Relaxed structures from a DFT study of the bcc Mo(110) / 45.5 O atoms per nm² / hcp Ru(0001) junction

They can include metastable forms and reference structures, such as a clean host or a free molecule. Learned potentials proposed many of the starting structures, and made any amorphous part.

The stack (Mo95O44Ru76), relaxed in r2SCAN under constraints:
215
Lattice="8.1495 0 0 1.4341 11.8579 0 0 0 42" pbc="T T F"
Mo 1.506 0.423 6.5
Mo 4.519 1.27 6.5
Mo 7.532 2.117 6.5
Mo 2.396 2.964 6.5
Mo 5.409 3.811 6.5
Mo 8.422 4.658 6.5
Mo 3.285 5.505 6.5
Mo 6.298 6.352 6.5
Mo 1.162 7.199 6.5
Mo 4.175 8.046 6.5
Mo 7.188 8.893 6.5
Mo 2.051 9.74 6.5
Mo 5.064 10.587 6.5
Mo 8.077 11.434 6.5
Mo 0 0 8.745
Mo 3.013 0.847 8.745
Mo 6.026 1.694 8.745
Mo 0.889 2.541 8.745
Mo 3.902 3.388 8.745
Mo 6.915 4.235 8.745
Mo 1.779 5.082 8.745
Mo 4.792 5.929 8.745
Mo 7.805 6.776 8.745
Mo 2.668 7.623 8.745
Mo 5.681 8.47 8.745
Mo 8.694 9.317 8.745
Mo 3.558 10.164 8.745
Mo 6.571 11.011 8.745
Mo 1.504 0.437 10.993
Mo 4.521 1.27 10.987
Mo 7.532 2.123 10.989
Mo 2.402 2.968 10.987
Mo 5.412 3.811 10.984
Mo 8.423 4.656 10.993
Mo 3.281 5.507 10.999
Mo 6.293 6.351 10.989
Mo 1.16 7.199 10.979
Mo 4.173 8.043 10.985
Mo 7.189 8.897 10.98
Mo 2.051 9.734 10.976
Mo 5.065 10.589 10.986
Mo 8.076 11.439 10.979
Mo 3.025 0.824 13.238
Mo 6.039 1.688 13.24
Mo 6.916 4.207 13.248
Mo 1.792 5.045 13.244
Mo 4.792 5.89 13.243
Mo 7.795 6.742 13.24
Mo 2.675 7.598 13.248
Mo 5.668 8.441 13.235
Mo 8.694 9.296 13.226
Mo 3.562 10.145 13.213
Mo 6.59 10.993 13.247
Mo 1.437 11.829 13.206
Mo 0.894 2.52 13.279
Mo 3.903 3.367 13.253
Mo 1.465 0.267 15.379
Mo 1.209 7.046 15.402
Mo 4.246 7.96 15.4
Mo 5.112 10.457 15.432
Mo 4.641 1.172 15.518
Mo 2.527 2.852 15.489
Mo 5.461 3.694 15.536
Mo 8.406 4.524 15.491
Mo 6.302 6.24 15.528
Mo 7.23 8.763 15.468
Mo 8.122 11.316 15.488
Mo 7.529 1.928 15.554
Mo 3.34 5.382 15.559
Mo 1.988 9.601 15.552
O 2.88 1.243 16.682
O 6.775 4.744 16.732
O 3.427 10.629 16.715
O 0.775 3.046 16.774
O 1.551 5.576 16.776
O 7.732 7.297 16.78
O 8.418 9.82 16.79
O 6.465 11.463 16.781
O 4.504 6.571 16.895
O 5.598 9.065 16.865
O 5.813 2.27 16.965
O 3.875 3.879 16.953
O 2.31 8.094 16.992
O 0.14 0.639 17.088
Mo 1.895 0.147 18.227
Mo 1.045 7.04 18.277
Mo 6.417 10.154 18.43
Mo 3.504 7.224 18.536
Mo 0.661 2.15 18.558
Mo 4.883 3.193 18.726
O 5.002 11.211 19.114
O 7.875 11.179 19.219
O 2.281 1.681 19.332
O 6.342 8.533 19.442
O 9.034 8.604 19.432
O 3.522 8.76 19.448
O 4.931 1.581 19.513
O 6.317 3.886 19.472
O 7.8 6.219 19.45
O 0.897 3.798 19.583
O 2.254 6.218 19.608
O 4.845 6.287 19.612
O 2.346 11.12 19.595
O 7.61 1.539 19.737
O 3.584 3.906 19.713
Mo 6.287 6.825 20.571
Mo 7.711 9.512 20.63
Mo 6.345 11.832 20.573
Mo 2.124 9.526 20.719
Mo 2.141 4.656 20.779
Mo 7.658 4.684 20.802
Mo 9.072 11.815 20.864
O 7.604 7.81 21.879
O 6.188 10.253 21.878
O 6.171 0.738 22.045
O 0.723 0.698 22.15
O 3.58 0.676 22.13
O 7.592 3.178 22.139
O 0.818 5.514 22.138
O 6.242 5.487 22.081
O 4.993 7.787 22.109
O 2.163 7.962 22.145
O 4.883 3.124 22.225
O 2.123 3.164 22.161
O 3.467 5.451 22.183
O 3.475 10.193 22.156
O 8.92 10.249 22.206
Mo 0.728 2.321 23.446
Mo 3.524 2.311 23.428
Mo 3.552 7.091 23.429
Mo 4.957 9.44 23.389
Mo 3.528 11.824 23.44
Mo 6.273 2.346 23.453
Mo 4.916 4.69 23.477
Mo 6.337 7.081 23.532
Mo 8.944 7.079 23.451
Mo 6.367 11.769 23.519
Mo 2.105 4.697 23.609
Mo 2.184 9.477 23.627
Ru 7.652 9.48 23.702
Ru 0.758 0.741 25.627
Ru 3.51 0.756 25.602
Ru 6.26 0.763 25.649
Ru 2.153 3.127 25.643
Ru 4.889 3.136 25.605
Ru 7.597 3.163 25.616
Ru 3.548 5.511 25.624
Ru 6.29 5.487 25.648
Ru 2.203 7.851 25.636
Ru 4.904 7.882 25.616
Ru 3.578 10.256 25.634
Ru 0.784 5.501 25.681
Ru 7.634 7.852 25.678
Ru 6.263 10.247 25.66
Ru 8.987 10.291 25.704
Ru 0.796 2.323 27.778
Ru 3.524 2.333 27.786
Ru 6.242 2.33 27.783
Ru 2.177 4.708 27.805
Ru 4.899 4.71 27.799
Ru 7.61 4.7 27.83
Ru 3.557 7.078 27.82
Ru 6.264 7.07 27.792
Ru 8.992 7.072 27.809
Ru 2.2 9.447 27.799
Ru 4.926 9.447 27.802
Ru 7.646 9.45 27.837
Ru 3.578 11.837 27.789
Ru 6.301 11.825 27.793
Ru 9.023 11.826 27.823
Ru 0.796 0.755 29.916
Ru 3.51 0.754 29.909
Ru 6.224 0.758 29.921
Ru 2.166 3.121 29.903
Ru 4.88 3.123 29.906
Ru 7.599 3.123 29.907
Ru 0.822 5.496 29.922
Ru 3.542 5.494 29.915
Ru 6.255 5.496 29.916
Ru 2.197 7.869 29.924
Ru 4.912 7.871 29.928
Ru 7.627 7.865 29.913
Ru 3.571 10.247 29.903
Ru 6.281 10.241 29.912
Ru 9.004 10.24 29.931
Ru 0.806 2.331 32.029
Ru 3.522 2.331 32.029
Ru 6.239 2.331 32.029
Ru 2.179 4.703 32.029
Ru 4.895 4.703 32.029
Ru 7.612 4.703 32.029
Ru 3.552 7.074 32.029
Ru 6.269 7.074 32.029
Ru 8.985 7.074 32.029
Ru 2.209 9.446 32.029
Ru 4.926 9.446 32.029
Ru 7.642 9.446 32.029
Ru 3.583 11.817 32.029
Ru 6.299 11.817 32.029
Ru 9.016 11.817 32.029
Ru 0.793 0.753 34.15
Ru 3.51 0.753 34.15
Ru 6.226 0.753 34.15
Ru 2.166 3.125 34.15
Ru 4.883 3.125 34.15
Ru 7.6 3.125 34.15
Ru 0.823 5.496 34.15
Ru 3.54 5.496 34.15
Ru 6.256 5.496 34.15
Ru 2.197 7.868 34.15
Ru 4.913 7.868 34.15
Ru 7.63 7.868 34.15
Ru 3.57 10.239 34.15
Ru 6.287 10.239 34.15
Ru 9.003 10.239 34.15

The stack (Mo96O44Ru75), relaxed in r2SCAN under constraints:
215
Lattice="8.1495 0 0 1.4341 11.8579 0 0 0 42" pbc="T T F"
Mo 1.506 0.423 6.5
Mo 4.519 1.27 6.5
Mo 7.532 2.117 6.5
Mo 2.396 2.964 6.5
Mo 5.409 3.811 6.5
Mo 8.422 4.658 6.5
Mo 3.285 5.505 6.5
Mo 6.298 6.352 6.5
Mo 1.162 7.199 6.5
Mo 4.175 8.046 6.5
Mo 7.188 8.893 6.5
Mo 2.051 9.74 6.5
Mo 5.064 10.587 6.5
Mo 8.077 11.434 6.5
Mo 0 0 8.745
Mo 3.013 0.847 8.745
Mo 6.026 1.694 8.745
Mo 0.889 2.541 8.745
Mo 3.902 3.388 8.745
Mo 6.915 4.235 8.745
Mo 1.779 5.082 8.745
Mo 4.792 5.929 8.745
Mo 7.805 6.776 8.745
Mo 2.668 7.623 8.745
Mo 5.681 8.47 8.745
Mo 8.694 9.317 8.745
Mo 3.558 10.164 8.745
Mo 6.571 11.011 8.745
Mo 1.504 0.434 10.993
Mo 4.523 1.266 10.991
Mo 7.534 2.123 10.987
Mo 2.402 2.966 10.986
Mo 5.414 3.811 10.982
Mo 8.423 4.658 10.992
Mo 3.279 5.509 10.998
Mo 6.292 6.352 10.989
Mo 1.159 7.198 10.977
Mo 4.17 8.044 10.986
Mo 7.188 8.898 10.982
Mo 2.048 9.734 10.977
Mo 5.06 10.588 10.986
Mo 8.075 11.437 10.977
Mo 3.027 0.824 13.246
Mo 6.045 1.685 13.232
Mo 3.903 3.371 13.244
Mo 6.922 4.209 13.245
Mo 1.79 5.054 13.241
Mo 4.794 5.89 13.241
Mo 7.795 6.747 13.243
Mo 2.671 7.604 13.25
Mo 5.665 8.44 13.238
Mo 8.693 9.29 13.222
Mo 3.56 10.148 13.221
Mo 1.441 11.829 13.208
Mo 0.895 2.524 13.275
Mo 6.591 10.986 13.254
Mo 1.459 0.276 15.393
Mo 1.195 7.057 15.416
Mo 4.249 7.972 15.39
Mo 5.09 10.458 15.444
Mo 8.08 11.303 15.448
Mo 4.646 1.176 15.499
Mo 2.514 2.855 15.474
Mo 5.487 3.685 15.497
Mo 8.415 4.539 15.5
Mo 3.328 5.392 15.535
Mo 6.308 6.247 15.537
Mo 7.209 8.758 15.489
Mo 7.557 1.911 15.564
Mo 1.964 9.631 15.561
O 2.902 1.269 16.69
O 6.756 4.739 16.742
O 3.405 10.647 16.741
O 0.775 3.065 16.78
O 1.567 5.597 16.791
O 7.737 7.302 16.807
O 8.338 9.847 16.845
O 6.463 11.491 16.776
O 3.897 3.88 16.857
O 4.511 6.566 16.872
O 5.581 9.073 16.886
O 5.862 2.274 16.976
O 2.317 8.129 16.991
O 0.226 0.688 17.173
Mo 1.96 0.164 18.236
Mo 1.086 7.096 18.296
Mo 6.538 10.159 18.399
Mo 3.555 7.274 18.527
Mo 0.668 2.185 18.573
Mo 5.056 3.247 18.604
O 5.058 11.187 19.074
O 7.975 11.146 19.299
O 2.309 1.711 19.446
O 3.591 4.13 19.43
O 3.589 8.803 19.434
O 4.984 1.563 19.501
O 0.916 3.864 19.535
O 6.395 3.919 19.517
O 7.853 6.273 19.488
O 6.447 8.588 19.472
O 9.099 8.638 19.493
O 2.299 6.323 19.642
O 4.917 6.372 19.605
O 2.43 11.154 19.639
O 7.67 1.55 19.77
Mo 6.398 11.73 20.545
Mo 6.349 6.878 20.602
Mo 3.595 2.536 20.678
Mo 2.189 4.727 20.748
Mo 7.703 4.723 20.806
Mo 7.796 9.52 20.757
Mo 2.206 9.557 20.758
Mo 9.164 11.785 20.912
O 3.534 0.798 21.87
O 6.203 0.704 22.044
O 7.643 7.843 21.972
O 6.307 10.276 21.999
O 4.897 3.141 22.123
O 7.65 3.18 22.129
O 0.877 5.535 22.131
O 6.284 5.5 22.072
O 5.046 7.811 22.112
O 0.786 0.708 22.193
O 2.183 3.152 22.156
O 3.529 5.47 22.181
O 2.223 7.978 22.164
O 3.552 10.215 22.179
O 9.017 10.232 22.253
Mo 6.331 2.374 23.427
Mo 3.608 7.111 23.422
Mo 5.032 9.447 23.41
Mo 3.634 11.85 23.445
Mo 0.764 2.344 23.473
Mo 3.599 2.282 23.523
Mo 4.974 4.712 23.465
Mo 8.991 7.129 23.472
Mo 2.167 4.728 23.608
Mo 6.379 7.098 23.553
Mo 6.494 11.74 23.577
Mo 2.203 9.493 23.652
Ru 0.837 0.744 25.603
Ru 3.591 0.761 25.618
Ru 6.33 0.753 25.621
Ru 2.221 3.134 25.635
Ru 4.965 3.157 25.611
Ru 7.658 3.172 25.618
Ru 3.618 5.529 25.621
Ru 6.349 5.482 25.644
Ru 2.262 7.868 25.643
Ru 4.981 7.912 25.617
Ru 7.708 7.937 25.616
Ru 6.39 10.239 25.644
Ru 3.663 10.27 25.621
Ru 0.835 5.515 25.656
Ru 9.023 10.289 25.674
Ru 0.865 2.334 27.772
Ru 3.598 2.345 27.788
Ru 6.312 2.341 27.776
Ru 2.244 4.726 27.791
Ru 4.969 4.731 27.789
Ru 7.68 4.719 27.82
Ru 0.898 7.086 27.784
Ru 3.622 7.095 27.794
Ru 6.342 7.084 27.781
Ru 2.267 9.472 27.778
Ru 5.002 9.469 27.791
Ru 7.722 9.465 27.819
Ru 3.646 11.849 27.78
Ru 6.377 11.831 27.786
Ru 9.099 11.831 27.811
Ru 0.866 0.77 29.911
Ru 3.578 0.77 29.908
Ru 6.296 0.774 29.898
Ru 2.236 3.14 29.893
Ru 4.949 3.139 29.899
Ru 7.669 3.14 29.897
Ru 0.892 5.515 29.91
Ru 3.61 5.513 29.905
Ru 6.324 5.514 29.906
Ru 2.266 7.886 29.899
Ru 4.981 7.885 29.902
Ru 7.697 7.883 29.9
Ru 3.641 10.259 29.896
Ru 6.352 10.257 29.904
Ru 9.075 10.257 29.919
Ru 0.875 2.347 32.017
Ru 3.592 2.347 32.017
Ru 6.308 2.347 32.017
Ru 2.248 4.719 32.017
Ru 4.965 4.719 32.017
Ru 7.682 4.719 32.017
Ru 0.905 7.09 32.017
Ru 3.622 7.09 32.017
Ru 6.338 7.09 32.017
Ru 2.279 9.462 32.017
Ru 4.995 9.462 32.017
Ru 7.712 9.462 32.017
Ru 3.652 11.833 32.017
Ru 6.369 11.833 32.017
Ru 9.085 11.833 32.017
Ru 0.863 0.769 34.138
Ru 3.579 0.769 34.138
Ru 6.296 0.769 34.138
Ru 2.236 3.141 34.138
Ru 4.953 3.141 34.138
Ru 7.669 3.141 34.138
Ru 0.893 5.512 34.138
Ru 3.609 5.512 34.138
Ru 6.326 5.512 34.138
Ru 2.266 7.884 34.138
Ru 4.983 7.884 34.138
Ru 7.699 7.884 34.138
Ru 3.64 10.255 34.138
Ru 6.356 10.255 34.138
Ru 9.073 10.255 34.138

The stack (Mo96O44Ru75), relaxed in r2SCAN under constraints:
215
Lattice="8.1495 0 0 1.4341 11.8579 0 0 0 42" pbc="T T F"
Mo 1.506 0.423 6.5
Mo 4.519 1.27 6.5
Mo 7.532 2.117 6.5
Mo 2.396 2.964 6.5
Mo 5.409 3.811 6.5
Mo 8.422 4.658 6.5
Mo 3.285 5.505 6.5
Mo 6.298 6.352 6.5
Mo 1.162 7.199 6.5
Mo 4.175 8.046 6.5
Mo 7.188 8.893 6.5
Mo 2.051 9.74 6.5
Mo 5.064 10.587 6.5
Mo 8.077 11.434 6.5
Mo 0 0 8.745
Mo 3.013 0.847 8.745
Mo 6.026 1.694 8.745
Mo 0.889 2.541 8.745
Mo 3.902 3.388 8.745
Mo 6.915 4.235 8.745
Mo 1.779 5.082 8.745
Mo 4.792 5.929 8.745
Mo 7.805 6.776 8.745
Mo 2.668 7.623 8.745
Mo 5.681 8.47 8.745
Mo 8.694 9.317 8.745
Mo 3.558 10.164 8.745
Mo 6.571 11.011 8.745
Mo 1.506 0.424 10.988
Mo 4.518 1.275 10.991
Mo 7.539 2.117 10.982
Mo 2.401 2.967 10.987
Mo 5.422 3.81 10.984
Mo 8.429 4.662 10.982
Mo 3.297 5.502 10.983
Mo 6.304 6.359 10.986
Mo 1.164 7.2 10.987
Mo 4.177 8.048 10.991
Mo 7.187 8.893 10.987
Mo 2.051 9.747 10.979
Mo 5.068 10.584 10.988
Mo 8.077 11.44 10.993
Mo 3.017 0.8 13.236
Mo 6.015 1.674 13.25
Mo 0.901 2.506 13.226
Mo 3.898 3.358 13.248
Mo 6.911 4.217 13.238
Mo 1.773 5.044 13.24
Mo 4.812 5.896 13.243
Mo 7.799 6.749 13.232
Mo 2.681 7.609 13.214
Mo 8.697 9.306 13.244
Mo 3.547 10.157 13.232
Mo 6.57 10.988 13.241
Mo 1.433 11.831 13.247
Mo 5.685 8.444 13.268
Mo 7.569 2.045 15.439
Mo 2.567 2.837 15.407
Mo 3.362 5.385 15.441
Mo 1.176 7.063 15.389
Mo 4.178 7.918 15.435
Mo 1.462 0.313 15.484
Mo 4.607 1.178 15.491
Mo 5.513 3.742 15.533
Mo 8.485 4.517 15.458
Mo 7.298 8.767 15.481
Mo 2.076 9.63 15.55
Mo 5.082 10.528 15.508
Mo 8.084 11.334 15.537
Mo 6.382 6.194 15.617
O 1.639 5.586 16.703
O 8.539 9.822 16.722
O 7.948 0.594 16.816
O 5.952 2.233 16.829
O 3.746 3.923 16.82
O 4.633 6.472 16.755
O 7.788 7.284 16.795
O 2.446 8.069 16.821
O 5.557 8.947 16.793
O 3.398 10.68 16.83
O 6.319 11.591 16.865
O 2.629 1.364 16.976
O 0.524 3.132 17.049
O 6.254 4.769 17.158
Mo 1.712 6.919 18.296
Mo 4.639 11.47 18.323
Mo 7.417 2.134 18.364
Mo 1.742 2.282 18.547
Mo 4.764 5.07 18.464
Mo 5.703 9.176 18.695
O 3.177 6.026 18.83
O 3.284 1.271 19.472
O 6.015 1.391 19.541
O 7.375 3.607 19.535
O 8.61 6.126 19.479
O 8.603 10.821 19.53
O 0.513 1.265 19.62
O 4.615 3.669 19.575
O 1.734 3.773 19.561
O 5.825 6.07 19.58
O 1.808 8.344 19.599
O 4.355 8.461 19.57
O 7.253 8.491 19.647
O 5.963 10.822 19.643
O 3.276 10.862 19.671
Mo 4.529 2.079 20.724
Mo 8.463 4.543 20.709
Mo 7.143 6.717 20.698
Mo 3.056 9.288 20.846
Mo 8.722 9.296 20.804
Mo 7.298 11.786 20.818
Mo 1.805 11.55 20.904
O 7.246 10.076 21.988
O 4.394 0.556 22.112
O 8.499 7.63 22.07
O 3.17 2.846 22.181
O 5.777 2.833 22.233
O 8.482 2.962 22.21
O 1.665 5.272 22.18
O 7.122 5.253 22.155
O 5.897 7.655 22.195
O 3.091 7.774 22.246
O 1.678 0.482 22.26
O 7.149 0.503 22.263
O 4.462 5.31 22.279
O 4.413 9.99 22.26
O 1.668 10.057 22.388
Mo 1.708 2.07 23.502
Mo 3.087 4.487 23.484
Mo 5.794 4.471 23.535
Mo 1.712 6.911 23.517
Mo 4.476 6.897 23.509
Mo 5.98 9.33 23.477
Mo 4.491 11.626 23.526
Mo 4.46 2.049 23.636
Mo 7.164 2.039 23.585
Mo 8.525 4.486 23.619
Mo 7.21 6.952 23.634
Mo 3.085 9.29 23.743
Mo 8.216 10.776 23.75
Ru 1.696 0.53 25.683
Ru 4.473 0.504 25.728
Ru 0.374 2.891 25.711
Ru 3.078 2.935 25.684
Ru 5.813 2.924 25.717
Ru 1.753 5.294 25.684
Ru 4.452 5.291 25.666
Ru 7.163 5.289 25.713
Ru 3.121 7.637 25.724
Ru 5.835 7.694 25.702
Ru 8.572 7.719 25.706
Ru 4.519 10.047 25.736
Ru 7.187 0.524 25.767
Ru 7.218 10.031 25.836
Ru 1.708 10.085 25.759
Ru 1.732 2.115 27.87
Ru 4.438 2.118 27.869
Ru 7.158 2.131 27.904
Ru 3.1 4.493 27.883
Ru 5.808 4.501 27.89
Ru 8.533 4.501 27.879
Ru 1.745 6.869 27.879
Ru 4.473 6.858 27.894
Ru 7.192 6.873 27.881
Ru 3.128 9.236 27.91
Ru 5.827 9.221 27.935
Ru 8.568 9.232 27.913
Ru 1.802 11.618 27.901
Ru 4.5 11.622 27.853
Ru 7.225 11.614 27.916
Ru 1.717 0.548 30.004
Ru 4.423 0.547 30.006
Ru 7.147 0.554 30.005
Ru 0.373 2.921 29.991
Ru 3.084 2.916 29.996
Ru 5.801 2.918 29.996
Ru 1.742 5.291 29.996
Ru 4.455 5.287 30.003
Ru 7.173 5.288 30
Ru 3.112 7.658 29.999
Ru 5.829 7.653 30.005
Ru 8.548 7.654 30.014
Ru 1.776 10.033 30.009
Ru 4.486 10.04 30.001
Ru 7.199 10.03 30.008
Ru 1.724 2.125 32.115
Ru 4.441 2.125 32.115
Ru 7.157 2.125 32.115
Ru 3.098 4.497 32.115
Ru 5.814 4.497 32.115
Ru 8.531 4.497 32.115
Ru 1.754 6.868 32.115
Ru 4.471 6.868 32.115
Ru 7.187 6.868 32.115
Ru 3.128 9.24 32.115
Ru 5.844 9.24 32.115
Ru 8.561 9.24 32.115
Ru 1.785 11.612 32.115
Ru 4.501 11.612 32.115
Ru 7.218 11.612 32.115
Ru 1.712 0.547 34.236
Ru 4.428 0.547 34.236
Ru 7.145 0.547 34.236
Ru 0.369 2.919 34.236
Ru 3.085 2.919 34.236
Ru 5.802 2.919 34.236
Ru 1.742 5.29 34.236
Ru 4.459 5.29 34.236
Ru 7.175 5.29 34.236
Ru 3.115 7.662 34.236
Ru 5.832 7.662 34.236
Ru 8.548 7.662 34.236
Ru 1.772 10.033 34.236
Ru 4.489 10.033 34.236
Ru 7.205 10.033 34.236

The stack (Mo97O44Ru75), relaxed in r2SCAN under constraints:
216
Lattice="8.1495 0 0 1.4341 11.8579 0 0 0 42" pbc="T T F"
Mo 1.506 0.423 6.5
Mo 4.519 1.27 6.5
Mo 7.532 2.117 6.5
Mo 2.396 2.964 6.5
Mo 5.409 3.811 6.5
Mo 8.422 4.658 6.5
Mo 3.285 5.505 6.5
Mo 6.298 6.352 6.5
Mo 1.162 7.199 6.5
Mo 4.175 8.046 6.5
Mo 7.188 8.893 6.5
Mo 2.051 9.74 6.5
Mo 5.064 10.587 6.5
Mo 8.077 11.434 6.5
Mo 0 0 8.745
Mo 3.013 0.847 8.745
Mo 6.026 1.694 8.745
Mo 0.889 2.541 8.745
Mo 3.902 3.388 8.745
Mo 6.915 4.235 8.745
Mo 1.779 5.082 8.745
Mo 4.792 5.929 8.745
Mo 7.805 6.776 8.745
Mo 2.668 7.623 8.745
Mo 5.681 8.47 8.745
Mo 8.694 9.317 8.745
Mo 3.558 10.164 8.745
Mo 6.571 11.011 8.745
Mo 1.503 0.429 10.994
Mo 4.515 1.275 10.991
Mo 7.534 2.121 10.982
Mo 2.399 2.963 10.988
Mo 5.418 3.813 10.981
Mo 8.426 4.657 10.984
Mo 3.289 5.503 10.991
Mo 6.299 6.352 10.985
Mo 1.16 7.204 10.982
Mo 4.178 8.045 10.985
Mo 7.187 8.892 10.985
Mo 2.052 9.74 10.978
Mo 5.064 10.589 10.986
Mo 8.074 11.436 10.985
Mo 3.013 0.797 13.238
Mo 6.01 1.675 13.241
Mo 3.892 3.364 13.245
Mo 1.789 5.058 13.231
Mo 4.814 5.9 13.25
Mo 7.815 6.739 13.232
Mo 2.689 7.601 13.229
Mo 5.687 8.449 13.243
Mo 8.695 9.296 13.243
Mo 3.556 10.138 13.228
Mo 6.562 10.986 13.233
Mo 9.575 11.826 13.23
Mo 0.895 2.522 13.257
Mo 6.922 4.221 13.252
Mo 1.42 0.277 15.441
Mo 7.547 1.986 15.432
Mo 2.557 2.861 15.37
Mo 1.193 7.032 15.41
Mo 4.629 1.172 15.501
Mo 5.479 3.726 15.525
Mo 3.332 5.355 15.491
Mo 6.378 6.255 15.548
Mo 4.193 7.89 15.477
Mo 7.297 8.769 15.482
Mo 2.085 9.618 15.516
Mo 5.11 10.493 15.484
Mo 8.058 11.314 15.542
Mo 8.396 4.497 15.573
O 8.561 9.801 16.709
O 7.915 0.54 16.805
O 5.939 2.241 16.847
O 6.717 4.754 16.817
O 1.636 5.573 16.783
O 4.662 6.419 16.837
O 7.812 7.307 16.84
O 2.538 8.082 16.783
O 5.57 8.95 16.817
O 3.421 10.676 16.78
O 2.678 1.32 16.886
O 3.817 3.966 16.94
O 6.275 11.574 16.893
O 0.512 2.998 17.015
Mo 1.465 7.049 18.209
Mo 4.591 11.517 18.321
Mo 1.673 2.068 18.445
Mo 7.366 2.11 18.383
Mo 4.495 5.17 18.542
Mo 5.636 9.119 18.727
O 2.899 6.122 19.137
O 8.504 6.11 19.439
O 3.255 1.227 19.513
O 5.965 1.339 19.535
O 1.786 3.626 19.511
O 7.293 3.605 19.463
O 1.661 8.427 19.54
O 4.249 8.42 19.517
O 8.553 10.802 19.544
O 5.727 6.059 19.571
O 5.894 10.778 19.628
O 0.421 1.244 19.658
O 4.496 3.633 19.72
O 7.162 8.492 19.715
O 3.207 10.858 19.66
Mo 3.032 4.684 20.587
Mo 4.547 1.961 20.748
Mo 8.435 4.541 20.672
Mo 7.074 6.681 20.684
Mo 2.952 9.291 20.815
Mo 7.255 11.701 20.827
Mo 8.641 9.311 20.88
Mo 1.736 11.54 20.925
O 3.085 2.948 22.064
O 7.083 5.23 22.126
O 4.328 5.295 22.15
O 1.676 5.354 22.133
O 8.413 7.617 22.079
O 1.634 0.513 22.243
O 4.369 0.504 22.201
O 5.732 2.821 22.241
O 8.459 2.996 22.197
O 5.814 7.614 22.173
O 3.005 7.761 22.233
O 7.194 10.076 22.16
O 7.12 0.523 22.266
O 1.709 10.031 22.327
O 4.331 9.982 22.252
Mo 1.657 2.09 23.484
Mo 5.725 4.478 23.502
Mo 1.63 6.946 23.548
Mo 4.389 6.892 23.487
Mo 5.814 9.243 23.495
Mo 4.389 2.086 23.646
Mo 7.14 2.095 23.576
Mo 3.025 4.506 23.571
Mo 8.477 4.51 23.618
Mo 7.129 6.929 23.628
Mo 4.376 11.596 23.555
Mo 2.994 9.275 23.743
Mo 7.314 11.493 23.735
Ru 1.609 0.547 25.684
Ru 4.372 0.534 25.713
Ru 3.01 2.933 25.698
Ru 5.746 2.945 25.699
Ru 8.464 2.905 25.714
Ru 1.682 5.3 25.704
Ru 4.389 5.297 25.679
Ru 7.086 5.288 25.703
Ru 3.044 7.636 25.735
Ru 5.754 7.685 25.705
Ru 8.482 7.721 25.706
Ru 4.44 10.049 25.729
Ru 7.114 0.541 25.766
Ru 7.159 10.002 25.76
Ru 1.653 10.083 25.756
Ru 1.664 2.118 27.88
Ru 4.379 2.131 27.888
Ru 7.082 2.132 27.895
Ru 3.034 4.498 27.898
Ru 5.742 4.503 27.897
Ru 8.464 4.507 27.885
Ru 1.671 6.873 27.885
Ru 4.402 6.865 27.894
Ru 7.127 6.874 27.884
Ru 5.778 9.246 27.896
Ru 8.507 9.238 27.912
Ru 3.047 9.251 27.875
Ru 1.733 11.61 27.912
Ru 4.423 11.626 27.871
Ru 7.156 11.612 27.893
Ru 1.648 0.554 30.006
Ru 4.358 0.55 30.001
Ru 7.078 0.557 29.999
Ru 3.015 2.922 29.997
Ru 5.733 2.921 30.006
Ru 8.453 2.926 29.991
Ru 1.672 5.296 29.999
Ru 4.389 5.296 30.006
Ru 7.106 5.294 29.999
Ru 3.048 7.668 29.992
Ru 5.761 7.667 29.997
Ru 8.479 7.662 30.01
Ru 1.706 10.038 30.016
Ru 4.422 10.039 29.994
Ru 7.134 10.038 29.999
Ru 1.657 2.131 32.113
Ru 4.373 2.131 32.113
Ru 7.09 2.131 32.113
Ru 3.03 4.502 32.113
Ru 5.747 4.502 32.113
Ru 8.463 4.502 32.113
Ru 1.687 6.874 32.113
Ru 4.404 6.874 32.113
Ru 7.12 6.874 32.113
Ru 3.061 9.246 32.113
Ru 5.777 9.246 32.113
Ru 8.494 9.246 32.113
Ru 1.718 11.617 32.113
Ru 4.434 11.617 32.113
Ru 7.151 11.617 32.113
Ru 1.644 0.553 34.234
Ru 4.361 0.553 34.234
Ru 7.077 0.553 34.234
Ru 3.018 2.924 34.234
Ru 5.734 2.924 34.234
Ru 8.451 2.924 34.234
Ru 1.675 5.296 34.234
Ru 4.391 5.296 34.234
Ru 7.108 5.296 34.234
Ru 3.048 7.667 34.234
Ru 5.765 7.667 34.234
Ru 8.481 7.667 34.234
Ru 1.705 10.039 34.234
Ru 4.422 10.039 34.234
Ru 7.138 10.039 34.234
